Relaxed structures from a DFT study of gaseous Se(NHMe)2; name: bis(methylamido)selenium

They can include metastable forms and fragments. An ion may have rearranged or come apart. Learned potentials proposed many of the starting structures.

The neutral form of Se(NHMe)2 (2 C, 8 H, 2 N and 1 Se atoms, singlet), relaxed in ωB97X-D3(BJ):
13
pbc="F F F"
Se -1.393 0.091 -1.066
C 0.246 -1.955 -0.065
N 0.014 -1.066 -1.194
H -0.669 -2.535 0.129
H 1.054 -2.663 -0.311
H 0.523 -1.43 0.869
H 0.855 -0.597 -1.502
C 0.162 1.929 0.377
N -1.057 1.133 0.395
H 0.156 2.572 -0.516
H 0.193 2.578 1.268
H 1.09 1.326 0.359
H -1.174 0.616 1.256

The cation of Se(NHMe)2 (2 C, 8 H, 2 N and 1 Se atoms, charge +1, doublet), relaxed in ωB97X-D3(BJ):
13
pbc="F F F"
Se 0.449 -0.588 0.886
C 1.982 -0.27 -1.434
N 0.846 -0.981 -0.809
H 1.978 -0.523 -2.503
H 1.827 0.813 -1.337
H 2.957 -0.543 -1.002
H 0.851 -1.984 -0.96
C -1.944 0.8 1.567
N -1.092 0.209 0.546
H -2.923 0.297 1.568
H -2.085 1.871 1.356
H -1.476 0.684 2.555
H -1.37 0.217 -0.433

The anion of Se(NHMe)2 (2 C, 8 H, 2 N and 1 Se atoms, charge -1, doublet), relaxed in ωB97X-D3(BJ):
13
pbc="F F F"
Se -0.748 1.623 -1.382
C 2.388 0.001 0.053
N 1.589 -1.162 0.316
H 1.954 0.898 0.54
H 3.435 -0.135 0.38
H 2.364 0.257 -1.026
H 0.638 -0.917 -0.019
C -2.036 0.01 0.533
N -1.155 -0.099 -0.62
H -2.308 -0.998 0.906
H -2.968 0.58 0.33
H -1.506 0.541 1.34
H -1.646 -0.599 -1.351
